Relaxed point defects in Cu2BeSnTe4 (I-4)

Each is one defect in a periodic cell, named by the atoms that it adds and removes. Nearby atoms may have rearranged, and its site needn't be the most stable one. Unless it was free, the lattice is the bulk crystal's, which may come from another functional.

One Be vacancy (Be5Cu12Sn6Te24, charge -2), relaxed in r2SCAN+rVV10:
47
Lattice="2.9961 -8.9883 -5.937 2.9961 8.9883 -5.937 8.9883 -2.9961 5.937" pbc="T T T"
Cu 5.902 -2.946 -8.88
Cu 6.058 2.974 -8.858
Te 7.318 -4.38 -7.265
Te 10.624 -1.533 -7.303
Te 4.646 4.437 -7.264
Te 4.65 -1.468 -7.229
Te 7.315 1.472 -7.224
Cu 8.948 2.959 -5.974
Cu 3.006 -8.99 -5.927
Be 6.001 -5.962 -5.924
Cu 8.966 -2.931 -5.884
Be 11.985 -0.027 -5.915
Cu 2.995 2.973 -5.885
Te 4.495 1.333 -4.659
Te 7.58 -7.349 -4.636
Te 4.447 -4.634 -4.567
Te 10.408 -4.638 -4.631
Te 13.536 -1.367 -4.553
Te 7.458 -1.319 -4.644
Te 10.424 1.338 -4.584
Te 7.536 4.622 -4.573
Te 4.461 7.355 -4.561
Cu 8.994 -5.994 -2.976
Sn 6.089 -2.989 -2.993
Cu 8.956 -0.078 -3.011
Cu 3.027 0.062 -3.011
Sn 5.872 2.999 -2.993
Sn 5.974 -8.888 -2.944
Sn 11.99 -3.076 -2.943
Te 4.363 -1.467 -1.381
Te 10.343 -1.452 -1.36
Te 7.626 1.468 -1.414
Te 10.335 -7.463 -1.344
Te 7.651 -4.58 -1.313
Te 1.66 1.451 -1.344
Te 10.347 4.544 -1.345
Cu 12.019 -6.002 -0.074
Cu 6.02 -0.016 -0.055
Be 3.013 -2.983 0.017
Be 9.017 -3.009 -0.001
Be 8.958 2.991 -0.018
Te 10.576 -4.363 1.34
Te 7.45 -1.654 1.336
Te 10.524 1.658 1.329
Sn 9.007 -6.002 2.964
Cu 5.993 -2.991 2.967
Sn 9.002 0.001 2.964

One Be vacancy (Be5Cu12Sn6Te24, charge -1, atomic moments summing to 0.8 μB), relaxed in r2SCAN+rVV10:
47
Lattice="2.9961 -8.9883 -5.937 2.9961 8.9883 -5.937 8.9883 -2.9961 5.937" pbc="T T T"
Cu 5.91 -2.945 -8.868
Cu 6.059 2.972 -8.856
Te 7.326 -4.387 -7.267
Te 10.616 -1.532 -7.306
Te 4.645 4.435 -7.267
Te 4.641 -1.481 -7.219
Te 7.312 1.469 -7.212
Cu 8.957 2.961 -5.985
Cu 3.011 -8.986 -5.923
Be 6.002 -5.966 -5.938
Cu 8.972 -2.933 -5.897
Be 11.985 -0.028 -5.93
Cu 2.99 2.981 -5.908
Te 4.481 1.329 -4.656
Te 7.576 -7.344 -4.632
Te 4.443 -4.641 -4.569
Te 10.402 -4.64 -4.627
Te 13.538 -1.364 -4.554
Te 7.482 -1.314 -4.622
Te 10.427 1.342 -4.588
Te 7.54 4.62 -4.576
Te 4.454 7.354 -4.555
Sn 5.968 -8.886 -2.953
Cu 8.994 -5.993 -2.974
Sn 12.002 -3.078 -2.957
Sn 6.068 -2.983 -2.994
Cu 8.977 -0.065 -3.002
Cu 3.034 0.064 -3.006
Sn 5.891 2.991 -3
Te 4.355 -1.458 -1.371
Te 10.351 -1.464 -1.358
Te 7.632 1.454 -1.403
Te 10.332 -7.458 -1.342
Te 7.647 -4.577 -1.324
Te 1.655 1.447 -1.347
Te 10.347 4.554 -1.339
Cu 12.011 -6.006 -0.061
Be 3.007 -2.985 0.013
Be 9.009 -3.012 -0.009
Cu 6.016 -0.014 -0.041
Be 8.964 2.995 -0.031
Te 10.574 -4.363 1.345
Te 7.441 -1.658 1.337
Te 10.534 1.664 1.339
Sn 9 -5.995 2.961
Cu 5.99 -2.994 2.968
Sn 8.994 0.001 2.959

One Sn vacancy (Be6Cu12Sn5Te24, charge -4), relaxed in r2SCAN+rVV10:
47
Lattice="2.9961 -8.9883 -5.937 2.9961 8.9883 -5.937 8.9883 -2.9961 5.937" pbc="T T T"
Cu 6.095 -3.086 -8.881
Cu 5.959 2.979 -8.856
Te 7.46 -4.63 -7.396
Te 4.706 -1.596 -7.312
Te 10.6 -1.58 -7.281
Te 7.338 1.55 -7.225
Te 4.626 4.459 -7.243
Be 6.021 -5.857 -5.992
Cu 8.881 -3.068 -5.975
Cu 2.999 -2.979 -5.943
Be 5.88 0.034 -5.854
Be 11.957 -0.025 -5.928
Cu 3.047 2.89 -5.896
Cu 8.945 3.082 -5.882
Te 7.546 -7.351 -4.654
Te 10.464 -4.663 -4.651
Te 4.4 -4.655 -4.551
Te 7.532 -1.353 -4.6
Te 13.504 -1.396 -4.556
Te 10.425 1.352 -4.6
Te 4.478 7.335 -4.6
Te 4.652 1.52 -4.478
Te 7.372 4.502 -4.467
Sn 5.985 -8.948 -2.966
Cu 8.997 -5.992 -3.018
Sn 5.971 -2.962 -2.964
Cu 3.101 0.129 -3.039
Cu 8.909 5.908 -3.006
Sn 11.941 -3.057 -2.899
Cu 8.886 0.089 -2.944
Te 7.521 1.633 -1.489
Te 10.336 -7.459 -1.357
Te 7.642 -4.553 -1.37
Te 4.339 -1.395 -1.354
Te 10.297 -1.397 -1.373
Te 10.341 4.512 -1.353
Te 1.644 1.472 -1.347
Cu 6.109 0.043 -0.084
Be 8.984 2.836 -0.071
Be 8.976 -2.967 -0.009
Cu 0.008 -0.015 -0.012
Be 3.136 -3.037 0.064
Te 10.586 -4.26 1.336
Te 10.606 1.628 1.336
Te 7.383 -1.685 1.364
Sn 9.028 -5.974 2.935
Sn 9.008 -0.009 2.906

One Sn vacancy (Be6Cu12Sn5Te24, charge -2), relaxed in r2SCAN+rVV10:
47
Lattice="2.9961 -8.9883 -5.937 2.9961 8.9883 -5.937 8.9883 -2.9961 5.937" pbc="T T T"
Cu 6.075 -3.089 -8.893
Sn 8.958 0.026 -8.893
Cu 5.991 2.997 -8.883
Te 7.485 -4.573 -7.378
Te 4.68 -1.615 -7.324
Te 10.602 -1.577 -7.278
Te 4.644 4.464 -7.268
Te 7.33 1.56 -7.228
Be 6.063 -5.908 -5.999
Cu 8.888 -3.03 -5.953
Cu 2.998 -2.985 -5.934
Be 5.864 0.03 -5.906
Be 11.963 -0.014 -5.947
Cu 3.071 2.911 -5.919
Cu 8.94 3.088 -5.88
Te 7.556 -7.374 -4.618
Te 4.435 -4.655 -4.587
Te 10.436 -4.647 -4.621
Te 13.527 -1.371 -4.577
Te 7.515 -1.32 -4.599
Te 10.417 1.361 -4.597
Te 4.469 7.317 -4.601
Te 4.629 1.497 -4.477
Te 7.36 4.476 -4.429
Cu 8.989 -5.996 -2.993
Sn 5.977 -2.976 -2.969
Cu 3.111 0.111 -3.015
Cu 8.897 5.903 -3.006
Sn 11.963 -3.019 -2.943
Cu 8.9 0.09 -2.946
Te 7.482 1.584 -1.451
Te 10.342 -7.449 -1.354
Te 7.634 -4.557 -1.358
Te 10.306 -1.38 -1.362
Te 1.651 1.463 -1.351
Te 10.339 4.526 -1.354
Te 4.349 -1.413 -1.342
Be 8.948 2.895 -0.083
Be 8.976 -2.97 -0.022
Cu 0.015 -0.016 -0.01
Cu 6.1 0.013 -0.045
Be 3.149 -3.055 0.051
Te 10.594 -4.264 1.342
Te 10.59 1.617 1.313
Te 7.383 -1.704 1.375
Sn 9.026 -5.969 2.929
Sn 9 -0.01 2.917

One Sn vacancy (Be6Cu12Sn5Te24, charge -3, atomic moments summing to 0.7 μB), relaxed in r2SCAN+rVV10:
47
Lattice="2.9961 -8.9883 -5.937 2.9961 8.9883 -5.937 8.9883 -2.9961 5.937" pbc="T T T"
Cu 6.08 -3.088 -8.895
Sn 8.962 0.034 -8.894
Cu 5.975 2.991 -8.882
Te 7.471 -4.595 -7.383
Te 4.693 -1.607 -7.317
Te 10.601 -1.578 -7.287
Te 4.64 4.461 -7.258
Te 7.33 1.561 -7.228
Be 6.048 -5.895 -5.988
Cu 8.887 -3.045 -5.958
Cu 2.999 -2.984 -5.936
Be 5.869 0.037 -5.879
Be 11.957 -0.018 -5.94
Cu 3.064 2.902 -5.91
Cu 8.94 3.091 -5.88
Te 7.551 -7.372 -4.628
Te 4.43 -4.652 -4.572
Te 10.451 -4.651 -4.631
Te 13.513 -1.383 -4.572
Te 7.515 -1.34 -4.603
Te 10.423 1.362 -4.602
Te 4.474 7.329 -4.604
Te 4.641 1.511 -4.476
Te 7.359 4.486 -4.45
Cu 8.991 -5.994 -3.003
Sn 5.978 -2.972 -2.961
Cu 3.112 0.119 -3.025
Cu 8.887 0.09 -2.953
Cu 8.903 5.901 -3.012
Sn 11.952 -3.032 -2.924
Te 7.495 1.604 -1.459
Te 10.341 -7.454 -1.357
Te 7.642 -4.552 -1.362
Te 10.297 -1.379 -1.37
Te 1.654 1.465 -1.35
Te 10.338 4.52 -1.358
Te 4.347 -1.41 -1.349
Cu 6.102 0.016 -0.057
Be 8.962 2.877 -0.072
Be 8.983 -2.969 -0.013
Cu 0.012 -0.014 -0.014
Be 3.142 -3.046 0.06
Te 10.594 -4.264 1.344
Te 10.59 1.617 1.319
Te 7.39 -1.698 1.372
Sn 9.027 -5.973 2.934
Sn 9.005 -0.014 2.917

One Sn vacancy (Be6Cu12Sn5Te24, charge -1, atomic moments summing to 0.7 μB), relaxed in r2SCAN+rVV10:
47
Lattice="2.9961 -8.9883 -5.937 2.9961 8.9883 -5.937 8.9883 -2.9961 5.937" pbc="T T T"
Cu 6.063 -3.08 -8.891
Cu 5.989 2.993 -8.888
Te 7.473 -4.556 -7.384
Te 4.682 -1.615 -7.302
Te 10.6 -1.576 -7.279
Te 4.629 4.441 -7.269
Te 7.336 1.552 -7.246
Be 6.06 -5.91 -6.005
Cu 8.89 -3.035 -5.951
Be 11.971 -0.02 -5.95
Cu 3.001 -2.992 -5.934
Be 5.91 0.019 -5.909
Cu 3.056 2.92 -5.871
Cu 8.95 3.064 -5.883
Be 6.08 5.934 -5.899
Te 7.563 -7.359 -4.626
Te 4.434 -4.657 -4.587
Te 10.43 -4.645 -4.613
Te 13.529 -1.373 -4.577
Te 7.536 -1.327 -4.578
Te 10.424 1.357 -4.593
Te 4.45 7.327 -4.599
Te 4.655 1.494 -4.482
Te 7.389 4.497 -4.472
Sn 5.977 -8.963 -2.974
Cu 8.988 -5.996 -2.985
Sn 5.978 -2.985 -2.97
Cu 3.119 0.123 -3.022
Cu 8.896 5.91 -3.013
Sn 11.973 -3.024 -2.946
Cu 8.93 0.079 -2.926
Te 7.484 1.591 -1.476
Te 1.654 1.459 -1.354
Te 10.336 4.537 -1.354
Te 10.341 -7.449 -1.349
Te 7.628 -4.562 -1.345
Te 4.349 -1.428 -1.335
Te 10.324 -1.388 -1.335
Cu 6.088 0.029 -0.067
Be 8.934 2.908 -0.089
Be 8.973 -2.974 -0.015
Cu 0.013 -0.008 -0.014
Te 10.593 -4.283 1.345
Te 10.563 1.628 1.321
Te 7.368 -1.684 1.354
Sn 9.019 -5.969 2.938
Sn 8.99 -0.013 2.928

One interstitial Te atom (Be6Cu12Sn6Te25, charge -2), loosely relaxed in r2SCAN+rVV10:
49
Lattice="2.9961 -8.9883 -5.937 2.9961 8.9883 -5.937 8.9883 -2.9961 5.937" pbc="T T T"
Cu 5.957 0.014 -11.802
Cu 5.979 -2.963 -8.792
Sn 8.932 0.074 -8.817
Te 7.307 -4.431 -7.209
Te 4.645 -1.51 -7.2
Te 7.29 1.614 -7.169
Te 4.65 4.506 -7.248
Te 10.471 -1.501 -7.065
Be 5.815 -5.863 -5.905
Cu 2.988 3.082 -5.907
Cu 8.888 -3.047 -5.756
Cu 3.075 -2.941 -5.809
Be 5.976 0.018 -5.819
Be 11.895 0.081 -5.762
Te 7.342 -7.26 -4.65
Te 10.456 -4.698 -4.565
Te 7.643 4.83 -4.569
Te 13.545 -1.285 -4.544
Te 4.405 1.398 -4.54
Te 4.39 7.39 -4.483
Te 4.463 -4.512 -4.442
Te 7.472 -1.37 -4.448
Te 10.336 1.352 -4.394
Cu 9.246 -6.447 -3.104
Sn 12.038 -3.001 -2.993
Cu 2.687 0.237 -2.974
Sn 5.997 3.126 -2.997
Cu 3.01 -5.931 -2.91
Sn 11.953 3.057 -2.902
Cu 8.903 -0.016 -2.81
Sn 6.034 -2.972 -2.595
Te 7.83 -4.991 -1.563
Te 4.01 -1.289 -1.449
Te 10.303 4.719 -1.406
Te 10.363 -1.53 -1.342
Te 7.545 1.503 -1.29
Te 1.425 1.67 -1.246
Te 10.406 -7.474 -1.059
Be 9.062 -3.337 -0.275
Cu 5.748 0.075 -0.072
Be 9.019 3.064 -0.052
Cu 6.048 -5.98 0.046
Be 2.953 -2.865 0.04
Te 7.002 -2.247 0.271
Te 10.553 1.822 1.346
Te 10.512 -4.363 1.352
Sn 9.8 -0.897 1.9
Te 7.092 -0.168 2.442
Cu 6.069 -2.555 3.009

One interstitial Te atom (Be6Cu12Sn6Te25, charge -1, atomic moments summing to 0.7 μB), loosely relaxed in r2SCAN+rVV10:
49
Lattice="2.9961 -8.9883 -5.937 2.9961 8.9883 -5.937 8.9883 -2.9961 5.937" pbc="T T T"
Cu 5.974 3.051 -8.866
Cu 6.004 -2.951 -8.802
Sn 8.921 0.067 -8.831
Te 7.313 -4.416 -7.213
Te 4.644 -1.507 -7.225
Te 7.284 1.615 -7.19
Te 4.647 4.492 -7.242
Te 10.507 -1.502 -7.111
Be 5.845 -5.86 -5.906
Cu 14.945 -2.995 -5.879
Cu 2.986 3.08 -5.887
Cu 8.916 -3.026 -5.782
Cu 3.078 -2.914 -5.818
Be 5.97 0.018 -5.84
Be 11.887 0.085 -5.775
Te 7.343 -7.283 -4.655
Te 10.445 -4.692 -4.574
Te 13.53 -1.312 -4.551
Te 4.44 -4.531 -4.466
Te 7.474 -1.371 -4.471
Te 4.397 1.379 -4.537
Te 7.576 4.757 -4.531
Te 4.406 7.383 -4.512
Te 10.312 1.352 -4.423
Cu 9.181 -6.402 -3.083
Sn 12.014 -3.008 -2.993
Sn 5.961 3.074 -2.962
Cu 2.704 0.214 -2.936
Sn 11.938 3.019 -2.906
Cu 8.91 -0.041 -2.829
Sn 5.997 -2.991 -2.705
Te 7.795 -4.905 -1.552
Te 4.086 -1.305 -1.444
Te 10.304 4.709 -1.418
Te 10.364 -1.516 -1.333
Te 7.575 1.487 -1.297
Te 1.444 1.664 -1.223
Te 10.363 -7.403 -1.043
Be 9.068 -3.286 -0.236
Be 9.024 3.065 -0.06
Cu 6.017 -5.962 0.037
Be 2.973 -2.891 0.035
Cu 5.834 0.047 -0.029
Te 7.002 -2.272 0.438
Te 10.505 -4.364 1.372
Te 10.56 1.837 1.353
Sn 9.827 -0.873 1.938
Te 7.129 -0.08 2.484
Cu 6.095 -2.56 2.949

One interstitial Be atom (Be7Cu12Sn6Te24, charge +2), loosely relaxed in r2SCAN+rVV10:
49
Lattice="2.9961 -8.9883 -5.937 2.9961 8.9883 -5.937 8.9883 -2.9961 5.937" pbc="T T T"
Cu 5.989 -0.002 -11.864
Cu 5.978 -2.97 -8.926
Sn 8.918 -0.12 -8.796
Te 7.32 -4.418 -7.3
Te 4.664 -1.554 -7.265
Te 10.675 -1.579 -7.254
Te 7.339 1.569 -7.277
Te 4.664 4.44 -7.275
Be 5.922 -5.925 -5.992
Cu 8.919 -2.943 -5.979
Be 5.984 0.034 -5.92
Be 11.973 0.015 -5.913
Cu 3.004 3.02 -5.934
Te 10.454 -4.559 -4.658
Te 7.377 -7.361 -4.574
Te 4.405 -4.622 -4.596
Te 13.538 -1.353 -4.6
Te 7.527 -1.322 -4.581
Te 4.419 1.359 -4.589
Te 10.426 1.363 -4.582
Te 7.583 4.634 -4.607
Te 4.44 7.328 -4.62
Cu 9.042 -6.042 -3.091
Cu 2.994 -5.994 -2.974
Sn 6.007 -3.011 -2.982
Cu 9.064 -0.079 -2.997
Cu 3.02 -0.009 -2.966
Sn 5.947 3.053 -3.018
Sn 12.037 -2.95 -2.894
Te 10.351 -7.444 -1.381
Te 7.686 -4.587 -1.398
Te 7.647 1.473 -1.38
Te 10.37 4.555 -1.37
Te 4.389 -1.439 -1.336
Te 10.344 -1.439 -1.302
Te 1.662 1.409 -1.332
Cu 6.017 -5.996 -0.031
Cu 11.967 -5.97 -0.021
Be 3.03 -2.996 0.008
Be 8.988 -3.016 -0.008
Be 9.035 3.029 -0.021
Cu 5.989 0.063 0.06
Be 6.866 1.919 1.017
Te 10.526 1.646 1.349
Te 10.541 -4.341 1.35
Te 7.429 -1.63 1.355
Sn 9.018 -6.007 2.966
Cu 5.994 -2.997 2.961
Sn 9.04 -0.043 2.991

One interstitial Sn atom (Be6Cu12Sn7Te24, charge +2), loosely relaxed in r2SCAN+rVV10:
49
Lattice="2.9961 -8.9883 -5.937 2.9961 8.9883 -5.937 8.9883 -2.9961 5.937" pbc="T T T"
Cu 5.982 -0.019 -11.809
Cu 5.973 -2.979 -8.914
Sn 8.912 -0.057 -8.833
Te 7.317 -4.416 -7.291
Te 4.636 -1.549 -7.295
Te 10.675 -1.532 -7.292
Te 7.322 1.579 -7.273
Te 4.648 4.463 -7.297
Be 5.912 -5.895 -5.975
Cu 8.922 -2.891 -6.04
Be 5.962 0.026 -5.956
Cu 2.995 -2.941 -5.921
Be 11.971 0.004 -5.887
Cu 8.96 3 -5.928
Be 5.993 5.989 -5.932
Te 7.348 -7.295 -4.57
Te 4.395 -4.615 -4.592
Te 10.423 -4.442 -4.648
Te 7.504 -1.334 -4.637
Te 13.546 -1.335 -4.588
Te 4.386 1.333 -4.63
Te 10.435 1.384 -4.61
Te 7.539 4.656 -4.596
Te 4.439 7.315 -4.591
Cu 9.043 -0.072 -3.09
Sn 5.891 3.054 -3.063
Cu 2.99 -5.98 -2.965
Sn 6.001 -2.996 -3.011
Cu 2.994 0 -2.98
Cu 8.981 5.987 -2.973
Cu 8.948 -5.894 -2.912
Sn 12.029 -2.928 -2.919
Te 7.671 1.485 -1.588
Te 4.326 -1.487 -1.394
Te 10.315 -1.419 -1.361
Te 10.388 4.587 -1.371
Te 10.377 -7.446 -1.262
Te 7.595 -4.524 -1.318
Te 1.717 1.35 -1.24
Cu 5.934 -0.037 -0.101
Cu 12.005 -0.007 -0.06
Be 9.038 3.052 -0.093
Be 9.012 -3.008 -0.034
Te 10.53 -4.323 1.344
Te 7.46 -1.717 1.347
Te 10.615 1.615 1.325
Sn 7.309 1.536 1.448
Sn 9.005 -5.991 2.951
Sn 9.137 -0.124 3.065

One interstitial Sn atom (Be6Cu12Sn7Te24, charge +1, atomic moments summing to 0.7 μB), relaxed in r2SCAN+rVV10:
49
Lattice="2.9961 -8.9883 -5.937 2.9961 8.9883 -5.937 8.9883 -2.9961 5.937" pbc="T T T"
Cu 5.97 -0.026 -11.796
Cu 5.973 -2.99 -8.891
Sn 8.926 -0.043 -8.863
Te 7.321 -4.429 -7.287
Te 4.624 -1.549 -7.296
Te 10.659 -1.522 -7.297
Te 7.316 1.573 -7.293
Te 4.673 4.476 -7.332
Be 5.937 -5.921 -5.96
Cu 8.926 -2.898 -6.027
Be 5.965 0.017 -5.96
Cu 2.984 -2.915 -5.888
Be 11.933 0.04 -5.889
Cu 8.952 3.002 -5.942
Te 10.435 -4.466 -4.655
Te 7.396 -7.291 -4.565
Te 4.413 -4.609 -4.611
Te 7.506 -1.336 -4.623
Te 13.53 -1.316 -4.607
Te 4.386 1.337 -4.648
Te 10.382 1.373 -4.578
Te 7.527 4.663 -4.61
Te 4.428 7.303 -4.571
Sn 5.894 3.049 -3.071
Cu 3.001 -5.976 -2.996
Sn 5.993 -2.998 -2.99
Cu 9.006 -0.067 -3.026
Cu 2.998 0.005 -3.003
Cu 8.96 5.991 -2.978
Cu 8.963 -5.909 -2.946
Sn 12.015 -2.92 -2.936
Te 7.65 1.506 -1.543
Te 7.601 -4.556 -1.357
Te 4.326 -1.463 -1.4
Te 10.379 4.613 -1.388
Te 10.309 -1.434 -1.345
Te 10.31 -7.389 -1.205
Te 1.79 1.281 -1.164
Be 8.969 -3.028 -0.051
Cu 5.945 -0.012 -0.088
Cu 12.03 -0.003 -0.104
Be 9.066 3.058 -0.09
Be 2.989 -2.979 -0.007
Te 10.671 1.681 1.24
Te 7.401 -1.764 1.283
Te 10.505 -4.296 1.352
Sn 7.396 1.464 1.545
Sn 8.987 -5.983 2.944
Sn 9.198 -0.174 3.089

Te in place of one Cu atom (Be6Cu11Sn6Te25, charge +1), loosely relaxed in r2SCAN+rVV10:
48
Lattice="2.9961 -8.9883 -5.937 2.9961 8.9883 -5.937 8.9883 -2.9961 5.937" pbc="T T T"
Cu 5.883 -3.109 -8.876
Te 10.625 -1.471 -7.355
Te 7.434 -4.372 -7.286
Te 4.634 -1.551 -7.313
Te 7.295 1.564 -7.3
Te 4.549 4.432 -7.268
Cu 9.06 -2.914 -5.963
Be 5.991 -0.004 -5.958
Be 6.152 -5.866 -5.869
Cu 3.015 -2.994 -5.931
Te 3.576 -8.582 -5.407
Te 10.399 -4.649 -4.652
Te 7.603 -7.358 -4.611
Te 4.466 -4.636 -4.594
Te 7.544 -1.348 -4.625
Te 4.422 1.328 -4.632
Te 10.366 1.351 -4.587
Te 7.593 4.523 -4.636
Te 13.239 -1.03 -4.409
Te 4.71 6.888 -4.418
Sn 5.915 -8.93 -3.056
Cu 9 -5.979 -2.988
Sn 6.023 -2.988 -2.989
Sn 11.911 -3.038 -2.973
Cu 3.033 -0.083 -3.034
Cu 8.952 -0.014 -2.962
Sn 5.989 2.958 -2.993
Cu 8.896 5.942 -2.977
Cu 2.996 -5.887 -2.913
Sn 11.884 3.01 -2.945
Te 1.974 1.71 -1.556
Te 7.634 -4.567 -1.368
Te 4.334 -1.497 -1.355
Te 10.196 4.474 -1.363
Te 10.342 -7.39 -1.336
Te 10.287 -1.478 -1.35
Te 7.557 1.363 -1.35
Be 8.863 -8.889 -0.106
Cu 6.014 -6.053 -0.064
Be 3.098 -3.171 -0.112
Be 8.903 2.931 -0.06
Be 8.975 -3.035 0.007
Cu 5.968 -0.09 0.019
Cu 11.913 -0.045 0.002
Te 10.464 1.607 1.311
Te 10.507 -4.396 1.353
Te 7.392 -1.737 1.353
Sn 8.874 0.002 2.928

Te in place of one Be atom (Be5Cu12Sn6Te25, charge +2), relaxed in r2SCAN+rVV10:
48
Lattice="2.9961 -8.9883 -5.937 2.9961 8.9883 -5.937 8.9883 -2.9961 5.937" pbc="T T T"
Cu 6.028 -3.055 -8.99
Te 7.601 1.86 -7.563
Te 4.406 -1.806 -7.529
Te 7.304 -4.414 -7.263
Te 10.628 -1.571 -7.294
Te 4.647 4.463 -7.288
Cu 9.046 -3.089 -6.006
Be 6.003 -6.005 -5.929
Cu 14.952 -3.021 -5.91
Te 5.982 0.034 -5.875
Be 11.968 -0.029 -5.932
Te 7.605 -7.35 -4.662
Te 10.423 -4.697 -4.626
Te 4.462 -4.596 -4.647
Te 13.537 -1.353 -4.606
Te 10.447 1.314 -4.579
Te 7.556 4.639 -4.608
Te 4.441 7.338 -4.609
Te 7.872 -1.639 -4.317
Te 4.087 1.617 -4.315
Sn 6.079 -9.017 -3.06
Cu 2.941 -5.886 -3.066
Sn 11.895 -2.95 -3.058
Cu 8.993 -6.013 -2.993
Sn 11.96 2.995 -2.961
Sn 5.967 -3.067 -2.878
Cu 2.885 -0.045 -2.854
Cu 9.103 0.009 -2.875
Sn 6.027 3.069 -2.912
Te 10.286 -7.48 -1.362
Te 7.662 1.44 -1.368
Te 10.336 4.561 -1.354
Te 7.707 -4.576 -1.319
Te 10.384 -1.468 -1.263
Te 4.351 -1.435 -1.328
Te 1.585 1.458 -1.283
Cu 11.878 -6.043 0.003
Be 3.006 -2.994 0.006
Cu 6.046 -0.017 -0.043
Cu 11.932 0.115 -0.044
Be 8.989 3.01 -0.039
Cu 6.082 -5.967 0.058
Be 8.998 -3.009 0.05
Te 7.432 -1.657 1.335
Te 10.482 1.662 1.325
Te 10.54 -4.365 1.369
Cu 5.992 -2.998 2.954
Sn 8.964 -0.014 2.965

Te in place of one Be atom (Be5Cu12Sn6Te25, charge +1, atomic moments summing to 0.7 μB), loosely relaxed in r2SCAN+rVV10:
48
Lattice="2.9961 -8.9883 -5.937 2.9961 8.9883 -5.937 8.9883 -2.9961 5.937" pbc="T T T"
Cu 6.073 -2.998 -8.993
Te 4.401 -1.814 -7.517
Te 10.668 -1.535 -7.378
Te 7.362 1.6 -7.365
Te 7.333 -4.376 -7.268
Te 4.695 4.502 -7.337
Cu 9.173 -3.107 -6.101
Be 11.971 -0.036 -5.954
Be 6.017 -5.967 -5.94
Cu 14.955 -3.016 -5.915
Cu 8.985 2.915 -5.95
Te 5.604 -0.448 -5.298
Te 7.592 -7.33 -4.667
Te 10.464 -4.687 -4.609
Te 4.472 -4.601 -4.629
Te 13.56 -1.327 -4.615
Te 10.449 1.316 -4.59
Te 7.563 4.621 -4.639
Te 4.49 7.377 -4.62
Te 8.026 -1.693 -4.361
Te 4.008 1.767 -4.357
Sn 6.017 -8.91 -3.008
Cu 8.958 -5.974 -2.999
Cu 3.031 -5.942 -3.028
Sn 11.944 -2.915 -3.047
Sn 6.048 -3.045 -2.918
Cu 2.91 0.016 -2.875
Cu 9.124 0.011 -2.869
Sn 6.005 3.083 -2.94
Te 10.255 -7.481 -1.395
Te 4.387 -1.409 -1.366
Te 7.664 1.459 -1.391
Te 10.344 4.57 -1.374
Te 7.654 -4.611 -1.285
Te 1.582 1.479 -1.271
Te 10.398 -1.463 -1.249
Cu 11.91 0.249 -0.135
Be 8.995 3.024 -0.05
Cu 11.843 -6.097 -0.004
Be 3.041 -2.959 -0.012
Be 8.999 -3.036 0.021
Cu 6.049 0.009 -0.043
Te 7.462 -1.644 1.306
Te 10.493 1.718 1.339
Te 10.557 -4.35 1.358
Sn 8.978 -5.984 2.946
Cu 6.015 -3.007 2.894
Sn 8.974 -0.001 2.954

Cu in place of one Te atom (Be6Cu13Sn6Te23, charge -1), relaxed in r2SCAN+rVV10:
48
Lattice="2.9961 -8.9883 -5.937 2.9961 8.9883 -5.937 8.9883 -2.9961 5.937" pbc="T T T"
Cu 6.003 -2.93 -8.936
Sn 8.581 0.368 -8.661
Te 10.505 -1.388 -7.398
Te 7.342 -4.402 -7.289
Te 4.701 -1.41 -7.314
Cu 6.989 1.883 -7.172
Te 5.174 3.79 -6.979
Cu 8.993 -2.902 -5.98
Be 6.049 -5.991 -5.947
Be 5.893 0.187 -5.857
Cu 2.997 2.909 -5.861
Cu 3.008 8.884 -5.912
Be 6.11 5.798 -5.823
Te 4.501 -4.56 -4.686
Te 13.487 -1.389 -4.691
Te 7.523 -1.221 -4.661
Te 10.399 1.375 -4.651
Te 10.389 -4.596 -4.62
Te 4.554 7.343 -4.564
Te 7.447 -7.391 -4.534
Te 4.305 1.239 -4.372
Te 7.659 4.615 -4.411
Cu 2.944 -5.9 -3.296
Cu 8.972 -5.995 -3.033
Sn 11.934 -2.95 -2.982
Sn 5.975 -2.879 -3.012
Cu 8.972 0.06 -2.976
Sn 5.964 2.973 -2.928
Cu 2.823 -0.135 -2.834
Sn 12.165 2.726 -2.804
Te 10.345 -7.394 -1.388
Te 7.602 -4.523 -1.439
Te 10.368 4.504 -1.367
Te 4.277 -1.528 -1.264
Te 10.288 -1.416 -1.339
Te 7.591 1.433 -1.287
Te 1.583 1.467 -1.286
Be 8.908 -8.958 -0.074
Cu 11.994 -5.906 -0.058
Cu 6.051 -5.872 0.048
Be 8.955 -3.006 0.012
Be 8.98 3.052 -0.014
Cu 5.923 -0.028 0.052
Te 10.456 -4.395 1.341
Te 10.572 1.683 1.309
Te 7.424 -1.645 1.364
Sn 9.007 0.025 2.943
Cu 6.026 -2.917 3.078
